Relaxed structures from a DFT study of the reaction O-Hf(C5H5)(NMe2)2* + H2O → O-Hf(C5H5)(NMe2)(OH)* + HNMe2 (co-reactant's ligand exchange; following O-H* + HfCp(NMe2)3 → O-Hf(C5H5)(NMe2)2* + HNMe2; the grafted Hf is bonded to one O of the surface) on amorphous Ta2O5 with 4.7 OH per nm²

They can include metastable forms and reference structures, such as a clean host or a free molecule. Learned potentials proposed many of the starting structures, and made any amorphous part.

A slab (C9H28HfN2O66Ta24), relaxed in r2SCAN+rVV10 with the first 49 atoms held:
130
Lattice="11.1278 0 0 -0.443 11.4116 0 0 0 27.5" pbc="T T F"
H 3.724 9.519 6
H 2.882 7.387 6.176
O 2.842 9.295 6.318
O 2.924 6.495 6.567
H 0.595 9.244 6.573
H 1.854 0.684 7.546
O 0.745 9.534 7.479
H 6.773 5.905 7.679
O 9.882 7.999 7.74
O 7.698 6.181 7.752
O 4.599 10.291 7.785
O 2.536 0.328 8.125
O 4.84 5.154 8.054
Ta 2.679 9.712 8.248
Ta 3.183 6.081 8.387
O 7.596 0.341 8.471
O 9.711 10.951 8.577
H 5.228 4.593 8.747
O 1.61 5.16 8.701
O 10.525 2.332 8.774
O 10.202 5.142 8.752
Ta 9.133 6.652 8.841
O 3.209 7.957 8.753
Ta 5.841 0.005 9.033
O 1.934 2.64 8.963
Ta 10.502 9.309 9.037
O 4.866 1.625 9.154
Ta 9.224 1.087 9.33
Ta 0.371 3.85 9.551
O 7.918 2.576 9.663
O 1.227 9.525 9.707
Ta 3.028 1.444 9.814
O 8.508 8.423 9.819
O 3.427 10.754 9.916
O -0.254 7.551 10.129
O 3.652 5.793 10.381
O 8.093 5.995 10.474
O 5.946 4.169 10.618
O 5.814 10.594 10.649
Ta 7.89 4.029 10.814
O 9.86 3.814 10.904
O 9.649 0.663 11.041
O 5.704 8.032 10.97
O 10.435 9.963 11.014
O 1.763 1.004 11.234
O 3.557 2.826 11.165
O 1.224 3.877 11.188
Ta 7.494 7.897 11.373
O 2.809 8.551 11.393
Ta 4.329 4.617 11.553
Ta 0.802 8.435 11.552
Ta 4.376 9.517 11.556
Ta -0.255 11.399 12.256
O 1.274 6.768 12.441
O -0.035 2.025 12.535
O 7.705 9.331 12.511
O 3.774 11.134 12.516
O 8.006 3.522 12.593
Ta 1.964 2.688 12.705
O 10.261 8.068 12.736
O 0.994 9.995 12.715
O 5.363 5.569 12.853
Ta 10.052 3.575 12.969
O 2.936 4.565 12.973
O 10.016 5.409 12.954
O 7.736 6.754 12.966
O 4.872 8.964 13.322
O 3.575 2.206 13.637
O 9.643 11.103 13.707
O 1.582 0.865 13.794
O 0.808 3.897 13.862
Ta 1.733 5.805 14.02
Ta 3.43 0.305 14.073
Ta 9.652 6.967 14.064
O 6.476 11.068 14.149
Ta 6.519 5.935 14.291
O 3.079 7.122 14.283
Ta 8.156 10.133 14.3
O 9.397 3.079 14.708
O 0.142 6.59 14.936
O 8.651 8.393 14.934
O 2.822 9.931 14.914
Ta 4.086 8.536 14.999
O 8.321 5.575 15.128
O 6.206 4.245 15.155
O 5.735 7.26 15.248
O 4.706 0.647 15.472
Ta 7.893 3.569 15.732
O 2.378 5.322 15.874
Ta 6.46 0.035 16.017
O 7.241 1.859 16.004
O 7.828 10.606 16.131
H 1.897 4.634 16.342
O 5.111 9.619 16.463
H 3.029 6.783 16.674
O 3.44 7.68 16.785
H 7.287 8.171 17.012
H 5.602 6.261 17.336
O 8.342 3.984 17.539
H 8.74 4.842 17.713
H 3.638 0.032 17.881
H 1.485 9.38 17.922
O 6.484 0.331 17.991
H 4.522 5.06 18.03
C 7.59 8.227 18.055
H 8.613 8.611 18.083
H 6.984 1.103 18.27
C 5.279 5.818 18.281
Hf 4.471 8.639 18.3
H 7.558 7.234 18.507
H 6.795 10.073 18.457
H 6.142 5.296 18.717
C 2.22 9.605 18.68
C 3.122 10.693 18.655
N 6.682 9.115 18.812
N 4.742 6.823 19.193
C 2.511 8.817 19.818
C 3.965 10.585 19.786
H 4.771 11.262 20.017
H 2.018 7.897 20.093
C 7.054 9.12 20.235
H 3.654 5.39 20.294
C 4.39 6.194 20.445
H 8.126 9.311 20.354
C 3.592 9.427 20.504
H 6.814 8.15 20.671
H 6.498 9.893 20.762
H 5.269 5.73 20.917
H 3.97 6.908 21.15
H 4.054 9.069 21.411

A slab (C9H28HfN2O66Ta24), relaxed in r2SCAN+rVV10 with the first 49 atoms held:
130
Lattice="11.1278 0 0 -0.443 11.4116 0 0 0 27.5" pbc="T T F"
H 3.724 9.519 6
H 2.882 7.387 6.176
O 2.842 9.295 6.318
O 2.924 6.495 6.567
H 0.595 9.244 6.573
H 1.854 0.684 7.546
O 0.745 9.534 7.479
H 6.773 5.905 7.679
O 9.882 7.999 7.74
O 7.698 6.181 7.752
O 4.599 10.291 7.785
O 2.536 0.328 8.125
O 4.84 5.154 8.054
Ta 2.679 9.712 8.248
Ta 3.183 6.081 8.387
O 7.596 0.341 8.471
O 9.711 10.951 8.577
H 5.228 4.593 8.747
O 1.61 5.16 8.701
O 10.525 2.332 8.774
O 10.202 5.142 8.752
Ta 9.133 6.652 8.841
O 3.209 7.957 8.753
Ta 5.841 0.005 9.033
O 1.934 2.64 8.963
Ta 10.502 9.309 9.037
O 4.866 1.625 9.154
Ta 9.224 1.087 9.33
Ta 0.371 3.85 9.551
O 7.918 2.576 9.663
O 1.227 9.525 9.707
Ta 3.028 1.444 9.814
O 8.508 8.423 9.819
O 3.427 10.754 9.916
O -0.254 7.551 10.129
O 3.652 5.793 10.381
O 8.093 5.995 10.474
O 5.946 4.169 10.618
O 5.814 10.594 10.649
Ta 7.89 4.029 10.814
O 9.86 3.814 10.904
O 9.649 0.663 11.041
O 5.704 8.032 10.97
O 10.435 9.963 11.014
O 1.763 1.004 11.234
O 3.557 2.826 11.165
O 1.224 3.877 11.188
Ta 7.494 7.897 11.373
O 2.809 8.551 11.393
Ta 4.318 4.611 11.554
Ta 0.804 8.411 11.567
Ta 4.37 9.516 11.555
Ta -0.224 11.396 12.227
O -0.046 2.023 12.539
O 1.313 6.804 12.507
O 7.713 9.347 12.491
O 3.789 11.156 12.506
O 7.997 3.502 12.586
Ta 1.943 2.718 12.709
O 10.249 8.056 12.732
O 1.003 9.987 12.712
O 5.349 5.538 12.88
Ta 10.027 3.562 12.977
O 2.908 4.608 12.961
O 9.972 5.4 12.976
O 7.705 6.771 12.991
O 4.822 8.944 13.332
O 3.572 2.268 13.641
O 9.693 11.1 13.694
O 1.609 0.881 13.78
O 0.77 3.899 13.845
Ta 3.462 0.361 14.056
Ta 1.745 5.803 14.12
Ta 9.643 6.97 14.074
O 6.539 11.151 14.082
Ta 6.493 5.922 14.313
Ta 8.202 10.153 14.261
O 2.977 7.152 14.626
O 9.36 3.076 14.736
O 8.657 8.426 14.93
O 2.88 10.027 14.943
O 0.119 6.582 14.96
Ta 4.115 8.603 15.061
O 6.245 4.232 15.206
O 8.318 5.602 15.159
O 5.663 7.208 15.267
O 4.792 0.75 15.415
Ta 7.956 3.674 15.828
O 2.304 4.988 15.817
Ta 6.55 0.186 15.905
H 1.992 4.112 16.055
O 7.94 10.762 16.066
O 7.281 1.948 16.239
O 5.352 9.676 16.252
H 4.529 6.024 17.111
O 3.594 8.214 17.065
H 7.801 7.497 17.206
H 3.054 7.446 17.279
O 8.455 4.156 17.6
H 7.602 9.85 17.614
H 9.28 8.362 17.671
O 5.858 11.325 17.927
C 8.296 8.028 18.013
H 5.601 5.058 18.107
C 4.891 5.899 18.126
H 8.668 3.503 18.271
Hf 5.086 9.085 18.29
N 7.485 9.203 18.407
H 6.319 0.668 18.517
N 5.54 7.086 18.653
H 4.043 5.572 18.758
H 3.621 0.158 18.941
H 8.422 7.355 18.857
H 1.986 9.176 18.939
H 9.167 10.106 19.339
C 2.866 9.437 19.506
C 3.495 10.704 19.503
C 8.117 9.882 19.551
H 6.924 5.884 19.698
H 7.594 10.813 19.763
C 6.212 6.703 19.876
H 6.767 7.529 20.319
C 3.611 8.571 20.333
C 4.626 10.617 20.346
H 8.075 9.243 20.434
H 3.399 7.529 20.517
H 5.756 0.005 20.58
H 5.498 6.344 20.641
C 4.703 9.303 20.852
H 5.452 8.931 21.534

A slab (C9H28HfN2O66Ta24), relaxed in r2SCAN+rVV10 with the first 49 atoms held:
130
Lattice="11.1278 0 0 -0.443 11.4116 0 0 0 27.5" pbc="T T F"
H 3.724 9.519 6
H 2.882 7.387 6.176
O 2.842 9.295 6.318
O 2.924 6.495 6.567
H 0.595 9.244 6.573
H 1.854 0.684 7.546
O 0.745 9.534 7.479
H 6.773 5.905 7.679
O 9.882 7.999 7.74
O 7.698 6.181 7.752
O 4.599 10.291 7.785
O 2.536 0.328 8.125
O 4.84 5.154 8.054
Ta 2.679 9.712 8.248
Ta 3.183 6.081 8.387
O 7.596 0.341 8.471
O 9.711 10.951 8.577
H 5.228 4.593 8.747
O 1.61 5.16 8.701
O 10.525 2.332 8.774
O 10.202 5.142 8.752
Ta 9.133 6.652 8.841
O 3.209 7.957 8.753
Ta 5.841 0.005 9.033
O 1.934 2.64 8.963
Ta 10.502 9.309 9.037
O 4.866 1.625 9.154
Ta 9.224 1.087 9.33
Ta 0.371 3.85 9.551
O 7.918 2.576 9.663
O 1.227 9.525 9.707
Ta 3.028 1.444 9.814
O 8.508 8.423 9.819
O 3.427 10.754 9.916
O -0.254 7.551 10.129
O 3.652 5.793 10.381
O 8.093 5.995 10.474
O 5.946 4.169 10.618
O 5.814 10.594 10.649
Ta 7.89 4.029 10.814
O 9.86 3.814 10.904
O 9.649 0.663 11.041
O 5.704 8.032 10.97
O 10.435 9.963 11.014
O 1.763 1.004 11.234
O 3.557 2.826 11.165
O 1.224 3.877 11.188
Ta 7.494 7.897 11.373
O 2.809 8.551 11.393
Ta 4.318 4.61 11.553
Ta 0.81 8.403 11.569
Ta 4.367 9.524 11.558
Ta -0.214 11.394 12.222
O -0.054 2.021 12.545
O 1.331 6.781 12.491
O 7.729 9.345 12.49
O 3.796 11.187 12.5
O 7.99 3.493 12.58
Ta 1.93 2.73 12.709
O 1.013 9.984 12.704
O 10.283 8.054 12.769
O 2.898 4.626 12.937
O 5.355 5.531 12.883
Ta 10.021 3.563 12.98
O 9.944 5.407 12.962
O 7.706 6.781 13.001
O 4.808 8.97 13.339
O 3.553 2.325 13.69
O 9.715 11.096 13.698
O 1.628 0.888 13.76
O 0.752 3.918 13.816
Ta 3.489 0.4 14.055
Ta 1.748 5.813 14.121
Ta 9.646 6.953 14.084
O 6.572 11.162 14.079
Ta 6.488 5.937 14.318
Ta 8.224 10.152 14.261
O 2.861 7.291 14.635
O 9.348 3.114 14.74
O 8.666 8.418 14.934
O 0.119 6.502 14.993
O 2.892 10.102 14.979
Ta 4.089 8.637 15.072
O 6.241 4.234 15.201
O 8.305 5.627 15.178
O 5.611 7.211 15.251
O 4.843 0.796 15.394
H 3.073 4.099 15.612
O 2.559 4.911 15.644
Ta 6.575 0.188 15.906
Ta 7.938 3.669 15.85
O 7.968 10.762 16.063
O 7.298 1.952 16.288
O 5.368 9.707 16.257
H 4.566 6.069 17.133
O 3.625 8.255 17.09
H 7.871 7.548 17.227
H 3.077 7.503 17.33
O 8.42 4.199 17.61
H 7.651 9.892 17.625
H 9.344 8.426 17.688
H 8.737 5.092 17.777
O 5.891 11.341 17.93
C 8.364 8.084 18.034
H 5.6 5.085 18.153
C 4.92 5.948 18.153
Hf 5.129 9.131 18.303
N 7.541 9.25 18.424
H 6.481 0.671 18.52
N 5.607 7.126 18.654
H 4.06 5.66 18.788
H 8.498 7.423 18.888
H 3.685 0.203 18.983
H 2.033 9.231 18.965
H 9.216 10.177 19.348
C 2.919 9.48 19.529
C 3.556 10.741 19.534
C 8.17 9.939 19.564
H 6.968 5.902 19.711
H 7.64 10.865 19.776
C 6.276 6.742 19.879
H 6.849 7.561 20.312
C 3.663 8.6 20.343
H 8.136 9.303 20.449
C 4.691 10.639 20.369
H 3.445 7.558 20.52
H 5.826 0.022 20.606
H 5.56 6.404 20.65
C 4.761 9.321 20.865
H 5.51 8.937 21.54

A slab (C9H28HfN2O66Ta24), relaxed in r2SCAN+rVV10 with the first 49 atoms held:
130
Lattice="11.1278 0 0 -0.443 11.4116 0 0 0 27.5" pbc="T T F"
H 3.724 9.519 6
H 2.882 7.387 6.176
O 2.842 9.295 6.318
O 2.924 6.495 6.567
H 0.595 9.244 6.573
H 1.854 0.684 7.546
O 0.745 9.534 7.479
H 6.773 5.905 7.679
O 9.882 7.999 7.74
O 7.698 6.181 7.752
O 4.599 10.292 7.785
O 2.536 0.328 8.125
O 4.84 5.154 8.054
Ta 2.679 9.712 8.248
Ta 3.183 6.081 8.387
O 7.596 0.341 8.471
O 9.711 10.951 8.577
H 5.228 4.592 8.747
O 1.61 5.16 8.701
O 10.525 2.332 8.774
O 10.202 5.142 8.752
Ta 9.133 6.652 8.841
O 3.209 7.957 8.753
Ta 5.841 0.005 9.033
O 1.934 2.64 8.963
Ta 10.502 9.309 9.037
O 4.866 1.625 9.154
Ta 9.224 1.087 9.33
Ta 0.372 3.85 9.551
O 7.918 2.576 9.663
O 1.227 9.526 9.707
Ta 3.028 1.444 9.814
O 8.508 8.423 9.819
O 3.427 10.754 9.916
O -0.254 7.551 10.128
O 3.652 5.792 10.381
O 8.093 5.994 10.474
O 5.946 4.169 10.618
O 5.814 10.594 10.649
Ta 7.89 4.029 10.814
O 9.86 3.814 10.904
O 9.649 0.663 11.041
O 5.704 8.032 10.97
O 10.435 9.963 11.014
O 1.763 1.004 11.234
O 3.557 2.826 11.165
O 1.224 3.877 11.188
Ta 7.494 7.897 11.373
O 2.809 8.551 11.393
Ta 0.81 8.417 11.546
Ta 4.324 4.613 11.552
Ta 4.379 9.515 11.608
Ta -0.216 11.391 12.224
O 1.23 6.754 12.405
O 7.703 9.379 12.499
O 3.794 11.196 12.531
O -0.034 2.016 12.565
O 8.014 3.509 12.587
Ta 1.965 2.703 12.709
O 10.204 8.08 12.7
O 0.971 9.965 12.74
O 2.915 4.593 12.945
O 5.368 5.521 12.878
Ta 10.05 3.582 12.96
O 9.982 5.418 12.994
O 7.704 6.796 12.991
O 4.842 8.974 13.341
O 3.58 2.285 13.673
O 9.66 11.109 13.683
O 1.644 0.856 13.76
O 0.797 3.899 13.848
Ta 1.723 5.814 14.024
Ta 3.494 0.375 14.1
Ta 9.642 7.011 14.068
Ta 8.166 10.157 14.227
Ta 6.494 5.932 14.315
O 3.038 7.137 14.256
O 6.584 11.193 14.252
O 9.41 3.136 14.733
O 0.142 6.666 14.915
O 2.903 10.034 14.943
O 8.651 8.466 14.956
Ta 4.021 8.507 15.108
O 6.29 4.254 15.23
O 8.338 5.662 15.164
O 5.65 7.203 15.262
O 4.784 0.798 15.526
H 10.95 1.101 15.526
Ta 8.016 3.726 15.841
O 2.331 5.229 15.811
H 0.65 10.162 15.846
Ta 6.501 0.287 16.081
O 7.38 2.001 16.23
H 1.995 4.426 16.218
O 5.367 9.687 16.18
O 8.061 10.797 16.188
C 0.188 0.699 16.457
C 0.408 10.87 16.626
H 3.054 6.941 16.836
O 3.376 7.857 16.803
H 5.373 9.422 17.107
H 10.282 6.869 17.277
H 7.941 7.507 17.251
O 8.609 4.194 17.587
C 0.063 1.306 17.729
Hf 9.341 10.657 17.749
H 8.871 5.092 17.814
H 10.721 2.259 17.929
H 0.375 7.984 17.86
O 6.421 0.051 17.96
N 9.526 8.678 18.043
C 0.703 10.722 18.006
C 10.499 7.612 18.059
C 8.171 8.144 18.115
H 7.421 8.949 18.116
H 1.223 9.89 18.454
H 6.758 11.306 18.574
C 0.657 0.448 18.687
H 8.559 1.928 18.824
H 10.505 7.091 19.028
H 8.012 7.573 19.042
N 8.259 11.311 19.415
C 8.573 1.321 19.73
H 0.715 0.628 19.75
H 7.632 1.515 20.26
H 9.396 1.67 20.369
H 8.26 9.459 20.43
C 8.133 10.522 20.635
H 7.147 10.668 21.097
H 8.889 10.814 21.377

A slab (C9H28HfN2O66Ta24), relaxed in r2SCAN+rVV10 with the first 49 atoms held:
130
Lattice="11.1278 0 0 -0.443 11.4116 0 0 0 30" pbc="T T F"
H 3.724 9.519 6
H 2.882 7.387 6.176
O 2.842 9.295 6.318
O 2.924 6.495 6.567
H 0.595 9.244 6.573
H 1.854 0.684 7.546
O 0.745 9.534 7.479
H 6.773 5.905 7.679
O 9.882 7.999 7.74
O 7.698 6.181 7.752
O 4.599 10.292 7.785
O 2.536 0.328 8.125
O 4.84 5.154 8.054
Ta 2.679 9.712 8.248
Ta 3.183 6.081 8.387
O 7.596 0.341 8.471
O 9.711 10.951 8.577
H 5.228 4.592 8.747
O 1.61 5.16 8.701
O 10.525 2.332 8.774
O 10.202 5.142 8.752
Ta 9.133 6.652 8.841
O 3.209 7.957 8.753
Ta 5.841 0.005 9.033
O 1.934 2.64 8.963
Ta 10.502 9.309 9.037
O 4.866 1.625 9.154
Ta 9.224 1.087 9.33
Ta 0.372 3.85 9.551
O 7.918 2.576 9.663
O 1.227 9.526 9.707
Ta 3.028 1.444 9.814
O 8.508 8.423 9.819
O 3.427 10.754 9.916
O -0.254 7.551 10.128
O 3.652 5.792 10.381
O 8.093 5.994 10.474
O 5.946 4.169 10.618
O 5.814 10.594 10.649
Ta 7.89 4.029 10.814
O 9.86 3.814 10.904
O 9.649 0.663 11.041
O 5.704 8.032 10.97
O 10.435 9.963 11.014
O 1.763 1.004 11.234
O 3.557 2.826 11.165
O 1.224 3.877 11.188
Ta 7.494 7.897 11.373
O 2.809 8.551 11.393
Ta 0.81 8.417 11.546
Ta 4.324 4.613 11.552
Ta 4.379 9.515 11.609
Ta -0.216 11.391 12.225
O 1.229 6.753 12.402
O 7.703 9.379 12.499
O 3.793 11.196 12.531
O -0.035 2.016 12.565
O 8.014 3.509 12.587
Ta 1.965 2.704 12.71
O 10.204 8.08 12.7
O 0.971 9.965 12.741
O 2.915 4.593 12.944
O 5.368 5.518 12.879
Ta 10.05 3.582 12.96
O 9.982 5.418 12.992
O 7.704 6.796 12.991
O 4.843 8.975 13.341
O 3.58 2.285 13.673
O 9.659 11.109 13.683
O 1.644 0.857 13.761
O 0.797 3.9 13.849
Ta 1.725 5.816 14.021
Ta 3.494 0.375 14.1
Ta 9.642 7.01 14.067
O 3.039 7.14 14.247
Ta 8.166 10.156 14.227
Ta 6.495 5.931 14.316
O 6.585 11.193 14.252
O 9.41 3.136 14.733
O 0.143 6.665 14.913
O 2.903 10.034 14.943
O 8.65 8.464 14.955
Ta 4.02 8.506 15.108
O 6.291 4.254 15.234
O 8.339 5.661 15.163
O 5.651 7.203 15.261
O 4.785 0.798 15.526
H 10.929 1.114 15.545
Ta 8.017 3.725 15.843
O 2.339 5.238 15.809
H 0.633 10.17 15.807
Ta 6.501 0.286 16.083
O 7.383 1.999 16.23
H 2 4.441 16.225
O 5.365 9.686 16.181
O 8.058 10.789 16.19
C 0.175 0.694 16.465
C 0.399 10.863 16.604
H 3.048 6.933 16.825
O 3.372 7.85 16.797
H 5.375 9.42 17.108
H 7.929 7.493 17.246
H 10.267 6.843 17.27
O 8.611 4.193 17.588
C 0.063 1.276 17.75
H 8.873 5.09 17.817
Hf 9.339 10.634 17.751
H 0.366 7.95 17.854
O 6.419 0.05 17.961
H 10.715 2.22 17.975
N 9.522 8.654 18.041
C 0.708 10.688 17.977
C 10.489 7.584 18.053
C 8.164 8.125 18.113
H 7.417 8.933 18.12
H 1.234 9.848 18.403
H 6.753 11.295 18.576
C 0.667 0.399 18.685
H 8.552 1.905 18.828
H 10.494 7.061 19.022
H 8.004 7.552 19.038
N 8.254 11.287 19.416
C 8.573 1.297 19.734
H 0.735 0.557 19.752
H 7.635 1.492 20.27
H 9.401 1.645 20.368
H 8.255 9.435 20.43
C 8.13 10.497 20.636
H 7.146 10.645 21.101
H 8.889 10.787 21.376

A slab (C9H30HfN2O67Ta24), relaxed in r2SCAN+rVV10 with the first 49 atoms held:
133
Lattice="11.1278 0 0 -0.443 11.4116 0 0 0 30" pbc="T T F"
H 3.724 9.519 6
H 2.882 7.387 6.176
O 2.842 9.295 6.318
O 2.924 6.495 6.567
H 0.595 9.244 6.573
H 1.854 0.684 7.546
O 0.745 9.534 7.479
H 6.773 5.905 7.679
O 9.882 7.999 7.74
O 7.698 6.181 7.752
O 4.599 10.292 7.785
O 2.536 0.328 8.125
O 4.84 5.154 8.054
Ta 2.679 9.712 8.248
Ta 3.183 6.081 8.387
O 7.596 0.341 8.471
O 9.711 10.951 8.577
H 5.228 4.592 8.747
O 1.61 5.16 8.701
O 10.525 2.332 8.774
O 10.202 5.142 8.752
Ta 9.133 6.652 8.841
O 3.209 7.957 8.753
Ta 5.841 0.005 9.033
O 1.934 2.64 8.963
Ta 10.502 9.309 9.037
O 4.866 1.625 9.154
Ta 9.224 1.087 9.33
Ta 0.372 3.85 9.551
O 7.918 2.576 9.663
O 1.227 9.526 9.707
Ta 3.028 1.444 9.814
O 8.508 8.423 9.819
O 3.427 10.754 9.916
O -0.254 7.551 10.128
O 3.652 5.792 10.381
O 8.093 5.994 10.474
O 5.946 4.169 10.618
O 5.814 10.594 10.649
Ta 7.89 4.029 10.814
O 9.86 3.814 10.904
O 9.649 0.663 11.041
O 5.704 8.032 10.97
O 10.435 9.963 11.014
O 1.763 1.004 11.234
O 3.557 2.826 11.165
O 1.224 3.877 11.188
Ta 7.494 7.897 11.373
O 2.809 8.551 11.393
Ta 0.807 8.424 11.55
Ta 4.321 4.61 11.552
Ta 4.379 9.511 11.592
Ta -0.215 11.406 12.219
O 1.23 6.764 12.419
O 7.706 9.381 12.488
O 3.789 11.189 12.516
O -0.031 2.031 12.563
O 8.014 3.522 12.592
Ta 1.962 2.712 12.716
O 10.21 8.087 12.717
O 0.973 9.975 12.742
O 2.913 4.604 12.949
O 5.375 5.505 12.878
Ta 10.042 3.59 12.974
O 9.987 5.424 13.016
O 7.706 6.799 12.995
O 4.842 8.961 13.318
O 3.589 2.291 13.67
O 9.664 11.141 13.674
O 1.65 0.873 13.771
O 0.801 3.907 13.86
Ta 1.717 5.824 14.034
Ta 3.517 0.384 14.086
Ta 9.634 7.03 14.091
Ta 8.159 10.193 14.194
O 6.663 11.3 14.197
Ta 6.505 5.907 14.313
O 3.035 7.15 14.27
O 9.412 3.14 14.749
O 0.138 6.681 14.938
O 8.642 8.481 14.965
O 2.949 10.05 14.986
Ta 4.045 8.521 15.085
H 0.153 10.095 15.15
O 6.307 4.229 15.235
O 8.341 5.661 15.175
O 5.657 7.173 15.261
O 4.874 0.784 15.429
O 2.345 5.252 15.821
Ta 8.029 3.731 15.873
O 5.509 9.632 16.021
Ta 6.567 0.305 16.105
H 0.237 1.106 16.239
H 2.014 4.451 16.235
C 0.219 10.332 16.2
O 8.01 10.741 16.201
O 7.418 2 16.318
H 6.138 9.047 16.462
C 0.496 0.205 16.78
H 3.121 6.938 16.848
O 3.451 7.852 16.827
H 0.735 8.373 17.076
C 0.54 9.424 17.223
H 7.271 7.478 17.416
O 8.581 4.216 17.612
H 9.848 6.599 17.56
Hf 9.307 10.292 17.741
O 6.102 0.054 17.903
H 8.847 5.103 17.878
H 3.688 9.013 18.145
C 0.733 0.086 18.173
H 9.366 1.695 18.271
C 7.558 8.095 18.282
N 8.987 8.38 18.307
H 6.977 9.029 18.263
H 5 10.819 18.279
C 0.575 10.136 18.45
C 9.767 7.184 18.495
O 3.797 9.78 18.749
H 2.963 10.255 18.654
H 10.786 7.418 18.8
H 0.67 0.88 18.902
C 8.89 1.338 19.19
H 7.862 1.719 19.182
H 7.237 7.571 19.193
H 9.332 6.55 19.282
N 8.469 11.302 19.265
H 0.756 9.715 19.43
H 9.423 1.797 20.037
H 7.909 9.739 20.544
C 7.842 10.825 20.477
H 6.781 11.11 20.504
H 8.324 11.25 21.37

A slab (C9H30HfN2O67Ta24), relaxed in r2SCAN+rVV10 with the first 49 atoms held:
133
Lattice="11.1278 0 0 -0.443 11.4116 0 0 0 30" pbc="T T F"
H 3.724 9.519 6
H 2.882 7.387 6.176
O 2.842 9.295 6.318
O 2.924 6.495 6.567
H 0.595 9.244 6.573
H 1.854 0.684 7.546
O 0.745 9.534 7.479
H 6.773 5.905 7.679
O 9.882 7.999 7.74
O 7.698 6.181 7.752
O 4.599 10.292 7.785
O 2.536 0.328 8.125
O 4.84 5.154 8.054
Ta 2.679 9.712 8.248
Ta 3.183 6.081 8.387
O 7.596 0.341 8.471
O 9.711 10.951 8.577
H 5.228 4.592 8.747
O 1.61 5.16 8.701
O 10.525 2.332 8.774
O 10.202 5.142 8.752
Ta 9.133 6.652 8.841
O 3.209 7.957 8.753
Ta 5.841 0.005 9.033
O 1.934 2.64 8.963
Ta 10.502 9.309 9.037
O 4.866 1.625 9.154
Ta 9.224 1.087 9.33
Ta 0.372 3.85 9.551
O 7.918 2.576 9.663
O 1.227 9.526 9.707
Ta 3.028 1.444 9.814
O 8.508 8.423 9.819
O 3.427 10.754 9.916
O -0.254 7.551 10.128
O 3.652 5.792 10.381
O 8.093 5.994 10.474
O 5.946 4.169 10.618
O 5.814 10.594 10.649
Ta 7.89 4.029 10.814
O 9.86 3.814 10.904
O 9.649 0.663 11.041
O 5.704 8.032 10.97
O 10.435 9.963 11.014
O 1.763 1.004 11.234
O 3.557 2.826 11.165
O 1.224 3.877 11.188
Ta 7.494 7.897 11.373
O 2.809 8.551 11.393
Ta 0.806 8.418 11.55
Ta 4.321 4.609 11.552
Ta 4.377 9.515 11.591
Ta -0.217 11.392 12.23
O 1.242 6.763 12.419
O 7.703 9.371 12.502
O 3.8 11.188 12.522
O -0.038 2.017 12.568
O 8.01 3.506 12.586
Ta 1.957 2.708 12.712
O 10.206 8.074 12.7
O 0.974 9.965 12.741
O 2.91 4.603 12.946
O 5.369 5.497 12.886
Ta 10.04 3.581 12.965
O 9.974 5.414 12.991
O 7.697 6.788 12.992
O 4.849 8.966 13.331
O 3.582 2.295 13.665
O 9.66 11.101 13.684
O 1.651 0.864 13.755
O 0.792 3.903 13.852
Ta 1.721 5.815 14.037
Ta 3.514 0.388 14.089
Ta 9.631 7.012 14.068
Ta 8.159 10.162 14.236
O 6.607 11.224 14.229
Ta 6.5 5.905 14.32
O 3.016 7.162 14.31
O 9.398 3.128 14.738
O 0.131 6.649 14.912
O 8.639 8.457 14.953
O 2.933 10.047 14.956
Ta 4.056 8.531 15.079
O 6.308 4.227 15.245
O 8.342 5.651 15.168
O 5.642 7.165 15.266
O 4.847 0.808 15.449
H 10.862 1.16 15.517
O 2.337 5.23 15.82
H 0.72 10.318 15.844
Ta 8.031 3.723 15.874
Ta 6.543 0.296 16.09
O 5.464 9.656 16.099
H 2.01 4.422 16.224
O 8.032 10.781 16.208
O 7.41 1.998 16.323
C 0.12 0.783 16.45
C 0.433 11.013 16.621
H 3.084 6.986 16.841
O 3.443 7.89 16.856
H 5.682 9.234 16.952
H 8.236 7.347 17.238
H 10.624 6.881 17.281
O 8.635 4.235 17.601
C 11.066 1.376 17.724
H 0.629 8.15 17.707
H 8.906 5.134 17.812
Hf 9.368 10.635 17.78
O 6.186 0.077 17.932
H 10.519 2.286 17.928
C 10.808 7.698 17.992
N 9.734 8.664 17.967
C 0.725 10.881 18.004
C 8.44 8.01 18.09
H 7.622 8.743 18.12
H 4.365 8.399 18.173
H 1.297 10.086 18.458
H 5.499 10.711 18.456
C 0.594 0.567 18.684
O 5.086 8.846 18.691
H 8.428 1.616 18.882
H -0.208 7.252 18.993
H 8.367 7.431 19.026
H 5.442 8.188 19.292
N 8.374 11.045 19.504
H 0.629 0.747 19.748
C 8.398 0.995 19.781
H 7.361 1.023 20.136
H 9.035 1.468 20.546
H 8.616 9.212 20.501
C 8.232 10.217 20.68
H 7.177 10.136 20.987
H 8.781 10.634 21.538
